Relaxed structures from a DFT study of the aqueous equilibrium [ScCl(H2O)7]²⁺ ⇌ [ScCl(OH)(H2O)4]⁺ + 2 H2O + H⁺

They can include metastable forms and fragments. Learned potentials proposed many of the starting structures.

A dissolved species (1 Cl, 12 H, 6 O and 1 Sc atoms, charge +2, singlet), relaxed in B3LYP-D4 in a continuum of water:
20
pbc="F F F"
Sc 0.307 0.111 0.229
Cl 2.328 0.274 1.523
O 1.025 -1.874 -0.558
O 0.467 2.335 -0.015
O -1.431 -0.256 -1.052
O -1.213 1.059 1.513
O 1.263 0.442 -1.732
O -0.494 -1.426 1.63
H -2.276 -0.538 -0.664
H 1.041 1.197 -2.3
H -2.054 0.63 1.739
H 0.349 -2.514 -0.837
H -0.079 -2.303 1.648
H -0.205 2.766 -0.571
H -1.389 2.012 1.456
H 1.396 -0.326 -2.311
H -1.347 -0.715 -1.904
H 1.319 2.703 -0.302
H -0.686 -1.199 2.555
H 1.678 -2.38 -0.047

A dissolved species (1 Cl, 14 H, 7 O and 1 Sc atoms, charge +2, singlet), relaxed in B3LYP-D4 in a continuum of water:
23
pbc="F F F"
Sc -0.016 -0.236 0.001
Cl -0.079 -2.766 -0.29
O 1.715 -1.001 1.262
O -2.168 -0.796 0.51
O 1.312 1.556 -0.014
O -1.3 1.66 -0.063
O -0.985 -0.199 -2.015
O 1.652 -0.556 -1.527
O -0.34 0.384 2.134
H 2.04 -1.882 1.015
H 2.499 -0.436 1.355
H -2.415 -0.635 1.436
H -2.34 -1.739 0.352
H 1.177 2.233 0.669
H 2.271 1.431 -0.091
H -2.248 1.512 -0.213
H -1.035 2.347 -0.696
H -0.811 -0.935 -2.625
H -1.942 -0.041 -2.051
H 1.629 0.004 -2.321
H 1.708 -1.471 -1.851
H 0.411 0.311 2.743
H -0.737 1.258 2.279

A dissolved species (1 Cl, 10 H, 5 O and 1 Sc atoms, charge +2, singlet), relaxed in B3LYP-D4 in a continuum of water:
17
pbc="F F F"
Sc 0.074 0.429 0.254
Cl 0.419 2.429 1.502
O 2.111 -0.168 0.478
O -0.465 -0.789 1.941
O 0.545 1.277 -1.666
O -0.232 -1.393 -0.875
O -1.985 0.874 -0.079
H -0.138 1.427 -2.342
H 2.812 0.27 0.99
H -0.495 -2.255 -0.514
H 0.132 -1.464 2.305
H -2.499 1.626 0.26
H -0.137 -1.49 -1.837
H -2.602 0.274 -0.53
H 2.467 -1.011 0.151
H -1.375 -1.095 2.097
H 1.368 1.059 -2.135

A dissolved species (1 Cl, 12 H, 6 O and 1 Sc atoms, charge +2, singlet), relaxed in B3LYP-D4 in a continuum of water:
20
pbc="F F F"
Sc 0.371 0.037 -0.146
Cl 2.689 0.461 -0.612
O 0.913 -1.437 1.439
O 0.583 1.234 1.751
O -0.319 2.101 -0.532
O 0.053 0.185 -2.361
O 0.082 -1.994 -0.953
O -1.719 -0.196 0.448
H 1.381 -2.257 1.208
H 1.302 -1.131 2.273
H 1.443 1.269 2.2
H -0.074 1.062 2.447
H -0.971 2.312 -1.219
H -0.51 2.669 0.232
H 0.406 0.963 -2.824
H -0.857 0.075 -2.687
H -0.315 -2.722 -0.449
H -0.166 -2.124 -1.882
H -2.061 -1.029 0.812
H -2.229 0.523 0.855

A dissolved species with 12 outer waters (1 Cl, 34 H, 17 O and 1 Sc atoms, charge +2, singlet), relaxed in B3LYP-D4 in a continuum of water:
53
pbc="F F F"
Sc 0.812 0.72 1.395
Cl 0.558 2.433 3.081
O 2.89 0.359 1.721
O 0.217 -0.922 2.622
O 1.215 2.091 -0.212
O 0.908 -0.879 -0.162
O -1.19 0.857 0.793
H 0.441 2.218 -0.821
H 3.553 0.95 1.25
H 0.194 -1.531 -0.074
H 0.865 -1.637 2.89
H -1.984 1.371 1.098
H 0.881 -0.57 -1.123
H -1.519 0.189 0.14
H 3.163 -0.565 1.489
H -0.618 -1.369 2.326
H 1.989 1.942 -0.811
O 3.123 1.427 -2.051
H 2.432 0.826 -2.42
H 3.278 2.098 -2.733
O -3.395 1.522 -1.394
H -3.603 1.762 -0.461
H -4.148 1.823 -1.926
O -4.107 -0.32 2.77
H -3.44 -0.959 2.424
H -4.966 -0.736 2.601
O -0.096 -1.833 -4.418
H -0.996 -1.642 -4.728
H -0.157 -2.719 -4.027
O 4.583 1.805 0.298
H 5.476 1.426 0.296
H 4.215 1.615 -0.592
O -0.784 2.192 -2.065
H -1.729 2.015 -1.838
H -0.792 2.944 -2.676
O -3.546 1.909 1.353
H -3.704 2.715 1.866
H -3.865 1.147 1.909
O 2.032 -2.76 3.249
H 2.527 -2.748 2.398
H 1.679 -3.659 3.331
O -2.126 -1.976 1.7
H -2.215 -1.773 0.743
H -2.262 -2.933 1.783
O 3.177 -2.187 0.824
H 3.894 -2.514 0.26
H 2.44 -1.929 0.229
O 0.84 0.015 -2.623
H 0.497 -0.632 -3.287
H 0.185 0.749 -2.571
O -2.292 -0.942 -0.92
H -1.691 -1.187 -1.641
H -2.837 -0.196 -1.264

A dissolved species with 12 outer waters (1 Cl, 38 H, 19 O and 1 Sc atoms, charge +2, singlet), relaxed in B3LYP-D4 in a continuum of water:
59
pbc="F F F"
Sc 0.665 -1.206 0.468
Cl 0.773 -3.855 -0.097
O 2.583 -2.075 1.494
O -1.327 -1.991 0.999
O 1.995 0.496 0.775
O -0.623 0.616 0.603
O -0.297 -0.918 -1.56
O 2.296 -1.487 -1.155
O 0.512 -1.016 2.68
H 2.662 -3.021 1.289
H 3.414 -1.654 1.152
H -1.896 -1.447 1.594
H -1.905 -2.348 0.274
H 1.698 1.303 1.257
H 2.657 0.784 0.1
H -1.579 0.536 0.479
H -0.359 1.445 0.125
H -0.325 -1.71 -2.152
H -1.224 -0.568 -1.566
H 2.225 -0.993 -1.987
H 2.295 -2.428 -1.402
H 1.397 -1.101 3.068
H 0.104 -0.197 3.066
O 1.275 1.213 -2.537
H 0.674 0.469 -2.301
H 1.168 1.347 -3.49
O 1.013 2.79 1.948
H 0.68 3.083 1.07
H 1.603 3.49 2.265
O 3.709 1.184 -1.197
H 4.06 2.086 -1.142
H 2.942 1.233 -1.814
O 4.866 -0.937 0.478
H 4.573 -0.233 -0.135
H 5.419 -0.484 1.133
O -3.936 1.005 0.525
H -3.611 0.568 1.349
H -3.746 1.948 0.642
O -2.916 -0.152 -1.695
H -3.294 0.228 -2.502
H -3.337 0.321 -0.931
O -0.637 1.257 3.576
H -0.519 1.502 4.506
H -0.118 1.911 3.049
O -2.479 3.388 -1.507
H -2.814 2.512 -1.758
H -2.592 3.931 -2.303
O -2.777 -0.297 2.643
H -3.303 -0.646 3.379
H -2.104 0.297 3.047
O -2.908 -2.845 -1.06
H -2.271 -3.178 -1.722
H -3.078 -1.922 -1.357
O 0.085 2.899 -0.656
H -0.799 3.154 -1.014
H 0.56 2.461 -1.397
O -0.651 -3.315 -2.801
H -0.369 -3.65 -3.666
H -0.105 -3.783 -2.133

A dissolved species (1 Cl, 9 H, 5 O and 1 Sc atoms, charge +1, singlet), relaxed in B3LYP-D4 in a continuum of water:
16
pbc="F F F"
Sc 0.222 0.258 -0.527
Cl 0.978 2.464 -1.273
O -1.873 0.758 -0.973
O 0.448 -0.823 -2.054
O -0.114 1.237 1.463
O -0.586 -1.455 0.653
O 2.193 -0.274 0.286
H -0.995 -2.177 0.148
H 2.579 -1.14 0.074
H -0.159 0.726 2.288
H 0.585 -1.525 -2.698
H -2.425 1.192 -0.302
H 0.34 2.066 1.683
H 2.41 -0.095 1.215
H -2.436 0.092 -1.401
H -1.165 -1.304 1.419

A dissolved species (1 Cl, 11 H, 6 O and 1 Sc atoms, charge +1, singlet), relaxed in B3LYP-D4 in a continuum of water:
19
pbc="F F F"
Sc -0.443 0.233 -0.157
Cl -2.893 -0.506 -0.357
O 1.56 0.322 -1.257
O 1.223 1.03 1.244
O -0.808 2.08 -0.589
O 0.434 -1.741 0.484
O -1.236 0.19 1.953
O -0.632 -0.714 -2.202
H 0.809 -2.345 -0.176
H 1.571 0.643 -2.173
H 0.072 -1.28 -2.557
H 1.592 0.396 1.881
H -0.165 2.795 -0.701
H -0.051 -2.298 1.115
H -2.063 -0.3 2.087
H 2.182 0.883 -0.767
H 0.977 1.81 1.767
H -0.666 0.003 2.716
H -1.465 -1.202 -2.311

A dissolved species (1 Cl, 9 H, 5 O and 1 Sc atoms, charge +1, singlet), relaxed in B3LYP-D4 in a continuum of water:
16
pbc="F F F"
Sc 0.565 0.399 -0.107
Cl 1.458 1.786 -1.903
O 1.535 -1.441 -0.778
O -0.636 -0.997 1.158
O -0.839 1.901 0.638
O 1.849 0.746 1.272
O -1.06 -0.142 -1.566
H 2.073 -1.967 -0.163
H 1.079 -2.071 -1.36
H -1.508 -0.708 1.474
H -0.745 -1.918 0.871
H -0.808 2.204 1.56
H -1.772 1.911 0.371
H 1.953 0.461 2.19
H -1.902 -0.537 -1.289
H -1.244 0.372 -2.368

A dissolved species (1 Cl, 9 H, 5 O and 1 Sc atoms, charge +1, singlet), relaxed in B3LYP-D4 in a continuum of water:
16
pbc="F F F"
Sc 0.265 0.249 -0.535
Cl 1.331 2.36 -1.139
O -1.785 0.916 -0.907
O 0.297 -0.728 -2.167
O -0.169 1.176 1.468
O -0.483 -1.55 0.529
O 2.216 -0.433 0.241
H -1.012 -2.193 0.029
H 2.244 -1.277 0.723
H -0.408 0.658 2.254
H -0.096 -1.438 -2.688
H -2.359 1.238 -0.193
H 0.372 1.916 1.787
H 2.807 0.171 0.719
H -2.356 0.453 -1.541
H -0.865 -1.517 1.42

A dissolved species with 12 outer waters (1 Cl, 33 H, 17 O and 1 Sc atoms, charge +1, singlet), relaxed in B3LYP-D4 in a continuum of water:
52
pbc="F F F"
Sc 1.074 1.341 0.264
Cl 2.132 2.819 -1.404
O 1.534 -0.457 -0.89
O -0.149 0.063 1.629
O 0.316 2.98 1.408
O 2.635 1.051 1.438
O -0.836 1.424 -0.879
H 2.362 -0.886 -0.544
H 0.872 -1.188 -1.082
H -1.084 0.318 1.696
H -0.157 -0.928 1.482
H 0.365 3.071 2.403
H -0.48 3.459 1.067
H 2.518 0.911 2.391
H -1.602 0.885 -0.547
H -0.818 1.289 -1.864
O 3.843 -1.086 0.34
H 3.523 -0.307 0.874
H 3.822 -1.841 0.947
O 1.166 0.446 4.074
H 0.622 0.197 3.295
H 0.891 -0.146 4.79
O -3 -1.921 1.773
H -2.076 -2.252 1.681
H -3.054 -1.574 2.676
O -0.373 -2.543 1.23
H -0.274 -2.648 0.246
H 0.229 -3.178 1.646
O -1.739 3.953 -0.055
H -1.575 3.1 -0.515
H -2.641 3.882 0.293
O 1.022 -4.182 -3.162
H 1.217 -5.047 -2.77
H 1.882 -3.854 -3.468
O -3.003 0.002 -0.138
H -3.032 -0.665 0.599
H -3.815 0.525 -0.059
O -0.791 0.869 -3.516
H -1.044 1.546 -4.162
H 0.17 0.676 -3.675
O -0.155 -2.412 -1.425
H -0.968 -2.054 -1.872
H 0.255 -3.065 -2.042
O 0.59 3.105 4.048
H -0.23 3.293 4.53
H 0.773 2.145 4.206
O 1.881 0.319 -3.576
H 1.846 -0.046 -2.663
H 2.227 1.216 -3.428
O -2.329 -1.252 -2.548
H -1.86 -0.521 -3.007
H -2.684 -0.832 -1.733

A dissolved species with 12 outer waters (1 Cl, 35 H, 18 O and 1 Sc atoms, charge +1, singlet), relaxed in B3LYP-D4 in a continuum of water:
55
pbc="F F F"
Sc -0.902 0.428 -0.424
Cl -3.202 -0.964 -0.669
O 1.218 0.535 -1.314
O 0.329 1.912 0.782
O -1.584 1.938 -1.503
O 0.006 -1.256 0.665
O -2.024 0.8 1.433
O -0.718 -0.804 -2.315
H 0.231 -2.104 0.2
H 1.374 1.281 -1.961
H 0.225 -0.864 -2.537
H 0.045 2.216 1.669
H -1.595 2.836 -1.14
H -0.391 -1.535 1.537
H -2.604 0.096 1.815
H 1.909 0.621 -0.642
H 0.652 2.707 0.275
H -1.595 1.243 2.206
H -1.075 -1.72 -2.363
O 2.19 0.011 1.932
H 1.837 0.879 1.656
H 1.591 -0.597 1.448
O 1.128 3.992 -0.707
H 1.958 4.412 -0.436
H 1.32 3.571 -1.581
O 0.401 -3.694 -0.396
H 1.196 -3.899 -0.91
H -0.354 -3.73 -1.031
O 0.749 -0.231 4.24
H 1.271 -0.288 5.055
H 1.403 -0.164 3.497
O 0.098 -4.58 2.248
H 0.247 -4.352 1.302
H 0.961 -4.88 2.573
O -1.001 2.249 -4.075
H -1.291 2.093 -3.128
H -1.085 1.386 -4.509
O -0.588 1.996 3.374
H -0.948 2.602 4.038
H -0.126 1.269 3.86
O -3.419 -1.318 2.483
H -3.554 -1.599 1.558
H -2.563 -1.729 2.746
O 3.599 2.763 -4.768
H 4.08 3.601 -4.68
H 4.274 2.079 -4.631
O 1.485 2.57 -3.01
H 0.655 2.496 -3.544
H 2.24 2.637 -3.641
O -1.764 -3.347 -2.03
H -2.481 -2.88 -1.548
H -2.197 -3.899 -2.699
O -0.866 -2.141 3.044
H -0.277 -1.607 3.623
H -0.465 -3.037 2.934
